Relaxed structures: amorphous SiO2/HfO2 with an oxide layer of 75% Sr and 25% U

Each slab has the added oxide between SiO2 below and HfO2 above. Learned potentials melted, quenched and relaxed it. DFT then relaxed only its middle, for up to 12 steps.

A slab (Hf24O108Si24Sr6U2), relaxed in r2SCAN:
164
Lattice="10.5 0 0 0 10.5 0 0 0 30" pbc="T T F"
O 5.676 0.878 5.37
O 5.989 3.707 5.502
O 4.788 8.552 5.586
O 7.83 5.786 5.778
O 5.156 6.067 6.133
O -0.001 6.681 6.225
Si 5.198 10.013 6.189
Si 5.959 2.256 6.252
Si 6.423 5.077 6.278
O 2.629 6.923 6.265
Si 4.192 7.309 6.492
O 2.158 2.069 6.647
O 1.403 4.589 6.642
Si 8.938 6.659 6.632
O 8.448 8.192 6.626
O 8.978 0.225 6.861
O 7.445 2.252 6.876
O 3.774 10.405 6.858
Si 1.363 6.176 6.965
O 10.113 2.678 7.168
O 6.44 9.789 7.21
Si 1.163 3.161 7.328
Si 3.377 1.341 7.442
O 4.737 2.256 7.352
Si 8.029 9.513 7.418
Si 8.837 1.728 7.473
O 6.666 4.734 7.872
O 8.926 6.031 8.143
O 4.245 7.67 8.09
O 1.363 6.406 8.593
O 6.693 7.176 8.713
Si 7.486 5.762 8.826
O 0.678 9.765 8.846
O 2.813 1.052 8.94
O 1.645 3.34 8.884
O 8.263 9.516 9.029
O 8.643 1.626 9.08
Si 5.213 7.354 9.33
Si 7.917 0.355 9.912
O 4.844 5.856 9.912
Si 2.472 2.436 9.96
Si 1.613 6.474 10.174
U 1.851 9.899 10.204
O 6.309 0.389 10.278
O 3.825 3.239 10.383
O 7.722 5.497 10.416
O 2.378 7.892 10.389
O 5.322 8.46 10.463
O 2.513 5.31 10.792
Si 4.034 4.821 10.886
O 1.673 1.559 11.035
O 0.272 6.287 11.044
O 3.687 10.265 11.064
Si 5.338 9.9 11.22
O 8.633 0.12 11.339
O 8.503 7.914 11.42
O 0.37 9.365 11.579
Si 7.944 6.414 11.769
Si 9.278 9.257 11.919
O 4.644 4.841 12.36
Si 0.168 5.875 12.631
O 6.608 6.546 12.637
O 9.027 5.638 12.749
O 5.538 9.93 12.779
O 0.98 4.629 13.176
O 0.597 7.223 13.449
Sr 2.995 0.163 13.501
Si 5.359 5.825 13.507
O 9.247 9.26 13.538
O 4.45 7.017 14.05
Si 10.479 8.464 14.301
O 10.363 2.522 14.652
O 6.027 4.908 14.653
O 2.912 2.163 14.759
Sr 8.225 3.98 14.844
O 1.123 9.466 14.77
Sr 6.069 8.807 14.998
U 1.324 3.616 15.146
O 9.659 7.824 15.532
O 2.63 4.815 15.744
O 10.163 5.156 15.736
O 3.849 10.075 15.674
Sr 2.915 7.642 15.873
O 7.289 0.096 16.004
Sr 9.865 0.473 16.291
Si 9.983 6.56 16.547
Hf 3.478 1.251 16.558
O 5.358 2.004 16.595
O 1.444 2.133 16.799
O 8.105 2.422 16.761
Si 6.842 1.344 16.893
Sr 5.006 4.648 16.972
O 5.018 7.249 17.029
O 0.893 6.948 17.273
O 8.65 6.608 17.442
O 2.825 0.668 18.381
O 6.943 1.099 18.509
O 10.045 1.19 18.634
O 3 3.483 18.586
O 6.866 3.906 18.616
O 10.218 3.711 18.744
O 6.642 9.023 18.71
O 10.078 9.051 18.698
Hf 1.381 2.23 18.907
Hf 5.061 7.668 18.942
O 3.067 8.435 18.853
Hf 8.424 2.566 18.981
Hf 8.334 7.843 19.036
Hf 1.156 7.673 19.201
O 4.608 5.73 19.394
O 6.864 6.702 19.791
O 9.824 6.71 19.885
O 1.707 5.94 20.028
Hf 3.206 4.537 20.232
Hf 3.178 10.187 20.218
O 4.807 0.801 20.319
Hf 6.475 4.822 20.28
Hf 6.563 10.432 20.268
Hf 10.053 10.399 20.313
O 1.403 0.878 20.447
Hf 10.35 4.881 20.35
O 8.346 1.132 20.539
O 8.419 3.921 20.699
O 4.888 8.82 20.747
O 1.404 3.508 20.763
O 1.291 8.897 20.796
O 8.401 9.022 20.766
O 4.924 3.658 20.866
O 3.144 4.835 22.436
O 6.642 4.838 22.436
O 10.136 4.839 22.437
O 3.143 10.085 22.437
O 6.643 10.089 22.438
O 10.136 10.09 22.438
O 3.148 2.309 22.628
O 6.648 2.312 22.634
O 10.147 2.314 22.634
O 3.149 7.56 22.63
O 6.649 7.563 22.634
O 10.147 7.564 22.634
Hf 1.398 3.426 22.92
Hf 4.898 3.427 22.921
Hf 8.396 3.429 22.923
Hf 1.398 8.676 22.921
Hf 4.899 8.677 22.922
Hf 8.397 8.68 22.925
Hf 3.148 0.84 24.021
Hf 6.648 0.842 24.023
Hf 10.147 0.843 24.023
Hf 3.148 6.089 24.019
Hf 6.648 6.09 24.022
Hf 10.147 6.093 24.022
O 1.4 1.988 24.447
O 4.896 1.988 24.448
O 8.399 1.992 24.449
O 1.395 4.797 24.389
O 4.897 4.796 24.392
O 8.393 4.799 24.395
O 1.4 7.238 24.446
O 4.897 7.238 24.448
O 8.399 7.241 24.45
O 1.395 10.047 24.39
O 4.898 10.047 24.393
O 8.393 10.05 24.398

A slab (Hf24O108Si24Sr6U2), relaxed in r2SCAN:
164
Lattice="10.5 0 0 0 10.5 0 0 0 29" pbc="T T F"
O 1.223 1.496 5.032
O 0.797 4.043 5.025
O 8.543 4.627 5.001
O 10.306 6.548 5.023
O 3.434 2.932 5.316
O 5.775 4.204 5.262
O 0.224 9.252 5.361
Si 10.056 5 5.505
Si 1.808 2.898 5.641
Si 1.114 0.074 5.813
Si 7.151 4.893 5.825
O 6.842 6.506 5.857
O 2.092 7.518 5.853
Si 0.482 7.724 5.905
O 2.669 10.062 5.867
Si 4.738 3.371 6.219
O 4.549 8.046 6.163
Si 3.081 8.616 6.501
Si 5.918 7.465 6.794
O 5.706 2.26 6.989
O 10.038 4.964 7.136
O 0.391 0.531 7.181
O 1.788 3.089 7.278
O 7.397 4.171 7.272
O 6.677 8.809 7.276
O 8.363 1.619 7.367
O 4.088 4.281 7.415
O 0.072 7.45 7.481
Si 7.131 2.637 7.756
Si 9.507 0.617 7.989
O 1.87 5.605 8.14
O 5.611 6.534 8.086
O 2.691 8.867 8.066
O 8.942 9.605 8.094
Si 2.647 4.184 8.151
Si 0.286 5.98 8.161
Si 7.537 9.067 8.621
O 7.09 2.671 9.356
O 7.675 7.663 9.379
O 6.676 10.267 9.4
O 9.742 1.127 9.48
O 2.975 3.468 9.576
O 10.164 5.88 9.646
Si 6.384 6.672 9.574
Si 2.702 9.205 9.626
O 4.015 10.13 9.787
O 6.956 5.234 10.033
O 1.334 9.967 10.017
Si 5.411 0.137 10.378
O 10.394 3.408 10.448
O 5.057 1.767 10.643
O 2.783 7.979 10.719
Si 9.855 1.94 10.826
O 5.591 7.389 10.803
Si 3.829 2.983 10.866
Si 10.261 4.927 10.934
U 6.87 3.49 11.187
O 4.882 4.191 11.274
O 8.436 2.123 11.584
Si 0.752 10.027 11.553
O 0.379 1.136 11.793
O 1.059 5.283 11.813
O 5.787 9.9 11.762
O 8.911 4.984 11.916
O 10.073 9.093 11.964
O 2.969 2.731 12.138
Si 5.748 8.299 12.197
Si 2.791 8.305 12.332
O 2.114 9.782 12.49
O 4.277 8.164 12.92
O 6.574 3.262 13.045
O 1.935 7.284 13.239
O 6.867 7.893 13.218
Si 1.272 5.831 13.328
Si 9.091 4.861 13.589
Sr 1.44 2.203 13.773
O 10.222 6.104 13.878
O 9.825 3.497 13.966
Sr 4.388 4.051 13.991
Sr 9.029 8.489 13.992
O 2.008 4.832 14.327
O 3.932 1.815 14.504
O 7.881 5.182 14.551
Sr 7.726 2.089 15.084
O 9.323 0.066 15.306
O 1.78 0.36 15.54
O 5.585 0.377 15.969
U 3.833 0.923 16.213
Sr 10.464 5.115 16.23
O 5.843 3.534 16.283
Sr 6.738 6.222 16.34
Hf 0.13 0.664 16.554
O 8.905 7.2 16.595
O 2.584 2.512 16.721
O 9.546 2.502 16.668
O 3.452 9.903 17.909
O 3.905 7.019 18.021
O 0.493 9.63 17.987
O 7.773 4.468 18.142
O 0.812 6.965 18.054
O 8.009 9.522 18.112
Hf 5.903 3.25 18.206
Hf 9.461 8.175 18.19
O 0.652 4.227 18.347
O 0.643 1.711 18.395
O 4.068 4.301 18.372
O 4.524 1.729 18.489
Hf 2.413 8.12 18.498
O 7.381 1.865 18.639
Hf 9.308 2.884 18.669
Hf 2.404 2.99 18.7
O 6.073 6.682 19.48
O 9.27 6.719 19.609
Hf 7.747 0.119 19.694
Hf 4.03 0.203 19.723
Hf 4.224 5.8 19.679
Hf 0.621 0.293 19.844
Hf 0.674 5.652 19.791
Hf 7.61 5.553 19.867
O 9.388 1.41 20.057
O 2.438 1.481 20.062
O 2.402 6.812 20.076
O 5.965 4.177 20.206
O 2.361 9.424 20.196
O 9.506 9.405 20.245
O 5.865 9.932 20.179
O 9.424 4.231 20.281
O 2.326 4.299 20.285
O 0.647 0.159 21.906
O 4.153 0.155 21.901
O 7.658 0.155 21.901
O 0.656 5.411 21.915
O 4.163 5.41 21.907
O 7.657 5.408 21.91
O 0.654 2.885 22.104
O 4.157 2.882 22.092
O 7.656 2.88 22.101
O 0.652 8.13 22.107
O 4.153 8.13 22.1
O 7.656 8.127 22.102
Hf 2.407 4.001 22.391
Hf 5.907 3.999 22.389
Hf 9.404 4 22.396
Hf 2.403 9.247 22.39
Hf 5.905 9.244 22.384
Hf 9.403 9.247 22.39
Hf 0.653 1.412 23.491
Hf 4.155 1.412 23.483
Hf 7.654 1.408 23.487
Hf 0.654 6.663 23.5
Hf 4.156 6.661 23.493
Hf 7.654 6.66 23.497
O 2.403 0.12 23.857
O 5.906 0.116 23.853
O 9.4 0.117 23.864
O 2.408 2.56 23.913
O 5.902 2.558 23.913
O 9.402 2.559 23.921
O 2.413 5.369 23.865
O 5.906 5.366 23.866
O 9.404 5.368 23.872
O 2.404 7.812 23.921
O 5.904 7.81 23.917
O 9.402 7.811 23.925

A slab (Hf24O108Si24Sr6U2), relaxed in r2SCAN:
164
Lattice="10.5 0 0 0 10.5 0 0 0 29" pbc="T T F"
O 4.267 8.167 5.025
O 5.078 5.465 5.079
O 4.216 2.88 5.153
O 3.462 0.288 5.268
O 1.594 2.156 5.547
O 9.48 2.924 5.465
O 6.843 3.628 5.517
Si 5.203 6.975 5.704
O 1.657 8.867 5.664
Si 3.172 1.799 5.824
Si 5.261 3.991 5.778
O 6.788 7.422 5.806
Si 3.259 9.254 5.775
O 10.28 0.239 5.9
O 8.656 5.58 5.988
O 9.494 8.159 6.036
Si 0.085 1.847 6.096
Si 8.335 3.964 6.092
Si 0.212 9.227 6.387
Si 8.275 7.118 6.468
O 4.516 6.729 7.144
O 3.715 9.208 7.346
O 3.427 1.845 7.435
O 4.916 3.97 7.391
O 0.013 2.103 7.698
O 8.313 3.641 7.673
O 0.502 9.185 8.006
O 8.092 7.309 8.088
Si 3.869 7.798 8.143
Si 4.4 2.756 8.364
Si 9.313 2.744 8.566
O 2.362 7.375 8.571
O 5.733 1.923 8.759
O 8.381 1.517 9.027
Si 1.045 8.139 9.097
O 10.332 7.132 9.382
O 4.678 8.03 9.531
Si 8.714 7.23 9.599
O 3.57 3.148 9.683
O 9.911 3.693 9.7
Si 6.965 1.597 9.77
Sr 3.753 0.007 10.089
O 1.522 9.193 10.264
O 8.128 8.514 10.394
O 8.184 5.977 10.465
O 6.911 0.198 10.566
O 6.88 2.791 10.826
O 9.727 10.394 11.042
O 1.336 2.809 11.143
Si 10.47 3.692 11.24
Si 4.745 7.746 11.226
Si 2.959 2.959 11.255
Si 8.184 9.875 11.265
Si 0.463 9.416 11.528
O 3.554 6.723 11.6
O 6.107 6.98 11.621
O 3.623 1.618 11.793
O 4.528 9.195 11.828
Si 7.458 6.163 11.934
O 10.438 7.985 11.896
O 9.274 2.881 12.04
O 0.111 5.077 11.984
Si 7.679 3.125 12.173
O 3.221 4.247 12.164
O 7.184 4.63 12.49
O 1.337 10.11 12.697
Si 3.274 5.712 12.851
O 7.934 10.033 12.874
O 8.346 6.727 13.123
Hf 10.404 6.562 13.422
O 7.328 2.29 13.505
O 2.002 6.228 13.679
Sr 4.128 0.225 13.833
O 4.552 5.643 13.867
Si 0.877 9.815 14.265
O 5.84 8.778 14.392
O 0.238 8.361 14.476
O 10.292 0.535 14.566
U 8.174 0.661 14.694
Sr 7.985 4.407 14.949
O 9.996 5.689 15.173
O 2.183 9.956 15.162
Si 5.04 5.322 15.38
O 6.288 0.693 15.579
O 5.628 3.826 15.595
O 6.379 6.26 15.657
O 3.667 1.855 15.782
O 8.339 9.361 15.821
Sr 1.942 7.401 15.947
O 8.636 2.036 16.005
U 6.476 8.407 16.065
Sr 1.384 1.843 16.426
O 3.86 5.729 16.395
Hf 5.173 2.166 16.787
O 4.623 8.636 16.795
Sr 9.293 5.668 17.616
O 10.304 3.441 17.827
O 7.451 7.82 17.845
O 10.476 7.787 17.809
O 10.222 0.48 17.962
O 7.624 3.767 17.964
O 2.238 3.951 18.001
O 2.283 0.237 18.071
O 7.711 0.322 18.134
O 4.989 0.679 18.319
O 2.725 7.417 18.281
Hf 8.909 2.135 18.362
O 4.91 3.57 18.384
Hf 3.587 5.299 18.384
Hf 9.221 9.271 18.355
Hf 3.651 9.405 18.47
O 5.337 5.913 19.277
Hf 6.497 4.097 19.542
Hf 6.437 0.25 19.638
Hf 1.007 3.807 19.585
O 0.106 5.681 19.579
Hf 1.125 7.406 19.6
Hf 1.098 0.51 19.689
Hf 6.561 7.401 19.726
O 5.267 8.988 19.675
O 10.452 9.194 19.911
O 10.181 2.118 19.963
O 7.354 2.166 20.01
O 2.556 5.581 20.132
O 7.722 5.713 20.084
O 7.808 9.134 20.082
O 2.282 2.152 20.16
O 2.493 9.236 20.156
O 1.27 0.414 21.77
O 6.52 0.411 21.77
O 1.27 3.912 21.771
O 6.518 3.913 21.771
O 1.27 7.413 21.769
O 6.52 7.409 21.769
O 3.798 0.413 21.971
O 9.05 0.41 21.97
O 3.798 3.916 21.97
O 9.048 3.907 21.971
O 3.799 7.413 21.968
O 9.049 7.41 21.967
Hf 2.688 2.164 22.254
Hf 7.937 2.159 22.256
Hf 2.687 5.665 22.255
Hf 7.938 5.66 22.254
Hf 2.687 9.162 22.255
Hf 7.938 9.161 22.254
Hf 0.026 0.408 23.357
Hf 5.273 0.411 23.357
Hf 0.024 3.908 23.357
Hf 5.272 3.913 23.358
Hf 0.023 7.409 23.356
Hf 5.275 7.411 23.356
O 1.321 2.16 23.727
O 6.568 2.16 23.726
O 1.321 5.663 23.728
O 6.572 5.664 23.729
O 1.321 9.161 23.727
O 6.57 9.164 23.726
O 4.127 2.165 23.783
O 9.38 2.158 23.782
O 4.13 5.665 23.781
O 9.381 5.659 23.779
O 4.129 9.161 23.781
O 9.38 9.159 23.781

A slab (Hf24O108Si24Sr6U2), relaxed in r2SCAN:
164
Lattice="10.5 0 0 0 10.5 0 0 0 29" pbc="T T F"
O 6.141 0.869 5.061
O 5.346 5.989 5.24
O 4.824 8.987 5.182
O 8.602 1.873 5.348
O 6.362 3.542 5.288
O 3.577 0.885 5.682
Si 7.016 2.098 5.688
Si 4.957 0.007 5.79
O 0.947 1.643 5.822
O 10.083 3.88 5.811
Si 5.143 7.518 5.849
O 1.465 5.712 5.916
O 9.335 6.486 5.872
Si 9.977 2.309 6.157
Si 5.979 4.816 6.218
O 6.708 7.78 6.33
Si 10.425 5.354 6.368
Si 2.174 0.802 6.502
O 1.809 9.721 6.474
Si 7.979 6.825 6.748
O 3.753 7.246 6.713
O 7.331 5.355 6.937
Si 2.366 6.455 7.067
O 6.782 2.084 7.301
O 5.356 10.391 7.387
O 5.014 4.557 7.498
O 1.222 7.476 7.612
O 9.706 1.882 7.704
Si 1.21 9.049 7.822
O 10.347 5.186 7.983
O 2.41 1.189 8.098
O 8.545 7.534 8.068
O 10.334 9.829 8.097
Si 6.513 0.741 8.158
O 2.702 5.34 8.194
O 7.905 10.429 8.177
Si 9.359 0.531 8.538
Si 4.13 4.897 8.815
O 2.063 9.434 9.196
Si 2.51 0.469 9.546
Si 10.142 4.753 9.534
O 4.739 6.222 9.534
O 6.101 1.139 9.667
Si 8.645 7.312 9.679
O 8.973 3.654 9.927
O 3.956 3.771 9.935
O 9.319 0.985 10.059
O 7.216 6.752 10.119
O 0.985 4.116 10.231
O 9.728 6.192 10.153
O 1.573 1.485 10.367
O 3.842 0.274 10.459
O 8.92 8.652 10.547
Si 5.834 6.279 10.718
Si 8.931 2.308 10.893
Si 5.234 0.978 11.037
Si 1.192 2.809 11.181
O 6.053 4.737 11.246
Si 4.649 3.901 11.436
O 4.868 2.367 11.77
O 7.73 2.149 11.887
O 10.244 2.499 11.891
O 5.312 7.275 11.869
O 5.78 0.076 12.239
Si 8.869 8.748 12.191
O 2.093 2.907 12.508
O 3.828 4.791 12.488
O 1.366 10.431 12.604
O 9.889 7.634 12.713
Sr 3.459 9.068 12.724
O 9.132 10.268 12.731
O 7.402 8.486 12.774
O 0.611 5.362 13.337
Si 6.176 7.523 13.299
Sr 8.032 4.281 13.47
Hf 7.271 0.724 13.59
Si 0.375 6.946 13.809
O 1.778 7.72 13.818
U 0.33 0.759 13.857
U 2.365 4.379 14.028
O 6.739 6.202 13.955
O 6.655 2.385 14.217
O 5.149 8.366 14.19
O 9.352 1.822 14.507
O 3.678 3.173 15.035
O 2.398 0.267 15.068
O 1.101 2.86 15.166
O 10.162 6.919 15.259
O 10.309 10.054 15.438
O 7.431 10.296 15.381
O 2.437 5.54 15.487
O 8.715 4.426 15.873
Hf 2.667 1.801 16.194
Sr 5.965 3.183 16.239
Sr 1.718 8.5 16.162
Sr 5.754 7.743 16.408
Hf 9.96 3.01 16.517
Hf 8.77 10.024 16.859
Hf 9.449 6.106 17.03
O 5.499 5.428 17.079
O 8.328 8.099 17.203
O 8.706 1.649 17.358
O 1.13 1.773 17.524
O 4.144 1.868 17.509
O 0.103 4.469 17.611
O 3.55 7.746 17.614
O 0.624 7.006 17.81
Sr 2.557 5.442 18.026
O 0.112 9.704 18.268
O 7.936 6.049 18.423
O 6.808 3.216 18.587
O 5.78 8.881 18.672
Hf 6.167 5.108 18.822
O 7.979 10.116 18.81
Hf 0.962 0.774 19.261
Hf 7.831 1.564 19.295
O 4.307 4.311 19.26
Hf 7.606 8.042 19.305
Hf 4.013 8.399 19.415
Hf 4.383 2.4 19.477
Hf 0.791 8.083 19.471
O 2.338 9.626 19.494
O 5.959 1.293 20.046
O 9.711 1.5 19.989
O 2.583 1.731 19.973
O 5.97 6.807 19.995
O 2.495 6.973 19.973
O 9.489 7.444 20.003
O 0.778 2.923 21.643
O 4.271 2.925 21.641
O 7.779 2.922 21.64
O 0.777 8.172 21.638
O 4.271 8.175 21.638
O 7.779 8.173 21.636
O 0.781 0.396 21.833
O 4.279 0.4 21.832
O 7.781 0.398 21.834
O 0.782 5.644 21.834
O 4.279 5.648 21.833
O 7.781 5.646 21.828
Hf 2.529 1.517 22.126
Hf 6.031 1.514 22.124
Hf 9.531 1.514 22.126
Hf 2.53 6.765 22.125
Hf 6.032 6.764 22.119
Hf 9.532 6.763 22.121
Hf 0.781 4.179 23.227
Hf 4.279 4.182 23.224
Hf 7.782 4.181 23.221
Hf 0.78 9.428 23.223
Hf 4.279 9.431 23.222
Hf 7.781 9.427 23.221
O 2.529 2.889 23.598
O 6.029 2.89 23.592
O 9.531 2.887 23.596
O 6.033 5.33 23.648
O 9.529 5.33 23.65
O 2.527 8.139 23.594
O 6.03 8.138 23.587
O 9.529 8.136 23.59
O 2.531 0.081 23.652
O 6.03 0.079 23.651
O 9.531 0.077 23.653
O 2.532 5.332 23.654

A slab (Hf24O108Si24Sr6U2), relaxed in r2SCAN:
164
Lattice="10.5 0 0 0 10.5 0 0 0 29" pbc="T T F"
O 1.266 4.502 5.06
O 9.204 5.132 5.237
O 0.423 7.21 5.169
O 2.024 1.841 5.386
O 6.231 4.824 5.425
O 7.524 7.031 5.494
O 1.295 9.807 5.454
Si 0.225 5.643 5.625
O 9.134 9.117 5.608
O 6.347 9.361 5.575
O 3.734 3.728 5.769
Si 7.704 5.474 5.832
Si 2.143 3.384 5.889
Si 0.193 8.676 5.894
O 3.873 10.435 5.977
Si 2.305 0.413 6.119
Si 7.675 8.526 6.055
Si 4.957 4.532 6.454
Si 5.14 9.681 6.65
O 4.251 5.845 7.092
O 0.579 5.734 7.219
O 1.551 3.405 7.431
O 7.866 5.01 7.38
O 4.654 8.32 7.39
O 0.396 8.59 7.485
O 2.048 0.667 7.703
O 5.615 3.677 7.67
O 7.579 8.41 7.681
O 5.914 10.472 7.852
O 7.849 2.363 8.12
Si 7.139 3.821 8.2
Si 4.088 7.032 8.18
Si 1.022 4.642 8.343
O 2.556 7.418 8.53
Si 7.001 9.549 8.675
Si 1.189 8.236 8.833
O 8.186 0.049 9.172
Si 2.135 0.537 9.31
O 10.183 4.688 9.31
Si 7.663 1.535 9.55
O 2.188 4.887 9.473
O 4.895 6.656 9.517
O 3.734 0.346 9.665
O 0.11 7.359 9.657
O 1.485 9.549 9.711
O 7.107 4.248 9.752
O 6.089 1.589 9.885
O 6.434 8.903 10.037
O 1.333 1.61 10.104
Si 10.114 5.989 10.322
Si 4.775 1.066 10.653
O 8.583 6.18 10.812
O 8.388 1.87 10.987
Si 2.114 5.004 11.117
Si 7.433 5.084 11.069
Si 4.762 6.571 11.122
O 4.101 2.271 11.412
O 0.692 5.714 11.507
O 3.361 5.952 11.558
Si 6.069 9.117 11.6
O 6.034 5.687 11.652
O 5.311 0.032 11.821
Sr 0.115 0.563 11.811
O 4.927 7.985 11.89
O 2.173 3.679 11.962
O 7.892 4.112 12.264
Si 8.049 2.484 12.514
O 7.38 9.066 12.541
Si 2.992 2.443 12.615
O 2.056 1.222 13.04
O 6.671 2.119 13.245
O 9.393 2.278 13.357
O 0.189 9.128 13.493
O 3.976 2.773 13.883
O 9.514 5.838 13.889
Sr 6.016 4.552 14.087
O 1.138 4.099 14.186
Si 7.321 8.901 14.212
O 6.243 7.707 14.399
Hf 5.267 1.038 14.468
U 0.167 7.538 14.597
O 2.246 7.892 14.602
O 4.139 9.969 14.565
O 4.229 5.812 14.842
O 6.89 10.343 14.821
U 9.953 4.041 14.864
Hf 4.268 7.773 14.893
O 8.61 8.307 14.974
Sr 1.822 10.404 15.146
O 8.174 3.9 15.542
Sr 2.885 4.166 15.895
O 0.471 6.018 15.927
O 4.934 2.001 16.179
O 0.446 2.738 16.346
O 0.393 8.551 16.443
O 4.782 7.952 16.737
Sr 7.408 7.306 17.047
Sr 7.454 1.908 17.398
O 2.272 0.507 17.8
O 5.714 0.195 17.899
O 5.729 5.692 17.893
O 2.38 5.762 17.882
Hf 0.744 7.208 17.915
O 9.565 0.817 17.963
O 9.438 6.287 18.029
Hf 4.22 1.535 18.109
Hf 0.741 1.937 18.17
O 2.68 3.025 18.304
Hf 4.141 6.972 18.339
O 2.527 8.249 18.342
O 7.913 3.755 18.822
O 5.382 2.854 18.924
O 7.775 8.867 18.876
O 0.351 3.539 19.309
O 0.323 8.732 19.305
Hf 2.205 4.59 19.538
Hf 6.122 4.599 19.482
Hf 9.296 4.981 19.503
Hf 2.212 9.806 19.517
Hf 9.282 10.048 19.486
O 4.83 8.238 19.637
Hf 6.083 9.762 19.563
O 4.001 0.475 19.932
O 0.715 0.715 20.002
O 4.078 5.517 19.966
O 0.738 5.986 19.975
O 7.615 0.655 20.083
O 7.602 5.944 20.108
O 2.384 4.701 21.665
O 5.887 4.692 21.668
O 9.383 4.696 21.665
O 2.379 9.947 21.665
O 5.885 9.943 21.67
O 9.375 9.946 21.668
O 2.384 1.971 21.867
O 5.884 1.968 21.873
O 9.382 1.971 21.869
O 2.382 7.223 21.851
O 5.881 7.217 21.858
O 9.379 7.221 21.855
Hf 0.63 6.106 22.143
Hf 4.13 6.104 22.149
Hf 7.631 6.102 22.149
Hf 0.631 0.857 22.154
Hf 4.132 0.857 22.161
Hf 7.633 0.854 22.162
Hf 2.38 8.687 23.244
Hf 5.882 8.684 23.249
Hf 9.38 8.685 23.247
Hf 2.384 3.443 23.251
Hf 5.886 3.439 23.255
Hf 9.386 3.442 23.253
O 0.633 4.731 23.616
O 4.131 4.73 23.621
O 7.636 4.729 23.623
O 0.627 9.976 23.619
O 4.127 9.975 23.623
O 7.629 9.973 23.628
O 0.635 2.291 23.682
O 4.133 2.291 23.687
O 7.635 2.289 23.69
O 0.632 7.535 23.671
O 4.128 7.535 23.675
O 7.631 7.533 23.675

A slab (Hf24O108Si24Sr6U2), relaxed in r2SCAN:
164
Lattice="10.5 0 0 0 10.5 0 0 0 30" pbc="T T F"
O 4.432 2.27 5.434
O 1.666 3.479 5.551
O 6.175 0.134 5.719
O 9.395 3.806 5.778
O 7.003 2.709 5.852
O 8.606 9.774 6.103
Si 5.783 1.675 6.161
Si 3.135 2.977 6.167
O 7.207 5.324 6.394
O 6.801 7.912 6.376
O 0.163 8.031 6.426
Si 0.353 3.848 6.502
Si 7.929 3.869 6.505
Si 7.053 9.508 6.546
O 0.58 0.2 6.66
O 3.737 4.37 6.732
Si 10.016 9.482 6.843
O 2.503 6.864 6.879
O 0.433 5.36 7.119
O 2.725 1.775 7.173
Si 6.63 6.561 7.281
Si 0.928 6.899 7.332
Si 3.577 5.791 7.478
O 0.365 2.667 7.649
O 5.041 6.431 7.57
Si 1.262 1.297 7.662
O 5.627 1.62 7.796
O 8.175 3.65 8.091
O 6.676 9.743 8.119
O 9.646 9.429 8.411
O 7.392 6.573 8.726
Si 6.426 0.661 8.853
O 2.892 5.455 8.909
O 0.65 7.372 8.887
O 1.536 0.612 9.091
O 7.923 1.244 9.116
Si 8.079 2.85 9.453
Si 10.196 8.479 9.604
O 3.106 8.963 9.948
O 6.716 3.356 10.194
Si 2.071 10.082 10.225
O 5.803 0.438 10.268
Si 7.818 6.714 10.256
O 9.435 3.073 10.393
Si 2.576 4.82 10.377
O 8.843 8.009 10.419
O 2.634 3.208 10.719
O 0.956 5.048 10.68
O 8.781 5.496 10.665
O 0.549 9.408 10.666
Si 9.972 4.503 11.115
O 6.396 6.786 11.055
O 3.79 5.487 11.229
O 2.665 0.614 11.37
Sr 4.897 9.224 11.518
Sr 9.37 0.62 11.623
Si 6.133 3.141 11.695
Si 3.163 2.102 11.793
O 4.76 2.334 11.865
Si 5.192 5.978 11.952
O 7.371 2.331 12.4
O 5.948 4.598 12.389
O 9.899 4.43 12.725
O 4.751 7.074 12.985
O 10.498 1.942 13.14
O 2.654 2.199 13.351
O 4.971 10.19 13.752
O 8.112 0.345 13.871
Si 7.606 1.881 13.948
Si 10.143 3.292 13.898
O 7.269 8.028 14.347
O 2.226 10.03 14.271
Si 2.47 1.123 14.568
O 8.645 2.925 14.647
O 6.211 2.003 14.737
O 10.144 8.587 14.653
Si 5.242 0.694 14.934
Sr 4.051 7.957 14.991
O 0.406 4.012 15.131
U 8.19 9.149 15.407
O 3.841 1.358 15.466
O 1.31 1.345 15.707
Hf 0.858 9.722 15.723
O 3.988 5.571 16.081
Sr 0.072 6.289 16.086
O 6.027 10.341 16.11
O 9.425 10.381 16.321
O 1.772 8.222 16.597
Sr 2.398 3.643 16.65
O 8.742 7.675 16.802
O 5.703 7.657 16.93
Sr 9.389 2.236 16.987
Hf 5.218 5.764 17.49
Hf 5.604 9.404 17.85
O 6.704 4.313 17.941
O 1.508 5.906 18.091
O 3.64 9.249 18.215
O 0.41 3.495 18.341
O 7.603 9.496 18.297
O 4.526 1.085 18.373
O 4.073 3.964 18.434
O 9.199 5.685 18.425
O 0.432 0.713 18.737
O 7.441 1.745 18.657
Hf 2.311 7.763 18.665
Hf 5.648 2.642 18.912
Hf 8.749 7.841 18.853
O 0.262 8.235 18.923
O 4.092 6.562 18.978
O 6.93 6.71 19.395
Hf 0.448 5.409 19.738
U 7.752 4.991 19.844
Hf 0.527 2.396 19.935
O 5.667 9.601 19.943
Hf 3.814 0.046 20.012
Hf 7.501 0.233 20.045
Hf 3.597 4.982 20.153
Hf 0.344 9.909 20.212
O 2.265 9.202 20.259
O 9.365 3.922 20.372
O 1.868 3.994 20.367
O 5.72 4.306 20.367
O 8.925 9.252 20.382
O 2.103 6.543 20.528
O 9.346 1.303 20.634
O 2.225 1.365 20.587
O 5.689 1.531 20.624
O 9.291 6.589 20.601
O 0.461 0.178 22.213
O 3.962 0.182 22.213
O 7.469 0.178 22.214
O 0.46 5.428 22.214
O 3.959 5.431 22.212
O 7.469 5.429 22.214
O 0.461 2.706 22.409
O 3.957 2.709 22.406
O 7.458 2.706 22.411
O 0.457 7.956 22.413
O 3.957 7.958 22.409
O 7.454 7.955 22.412
Hf 2.208 1.595 22.696
Hf 5.707 1.597 22.698
Hf 9.209 1.593 22.697
Hf 2.206 6.846 22.698
Hf 5.705 6.845 22.7
Hf 9.206 6.843 22.7
Hf 0.46 4.18 23.798
Hf 3.958 4.181 23.797
Hf 7.461 4.18 23.798
Hf 0.458 9.431 23.799
Hf 3.958 9.431 23.798
Hf 7.458 9.43 23.798
O 2.208 0.225 24.169
O 5.71 0.225 24.168
O 9.21 0.223 24.171
O 2.21 3.034 24.223
O 5.706 3.035 24.222
O 9.21 3.034 24.221
O 2.208 5.476 24.171
O 5.709 5.474 24.168
O 9.21 5.474 24.173
O 2.208 8.285 24.224
O 5.704 8.284 24.226
O 9.205 8.283 24.223
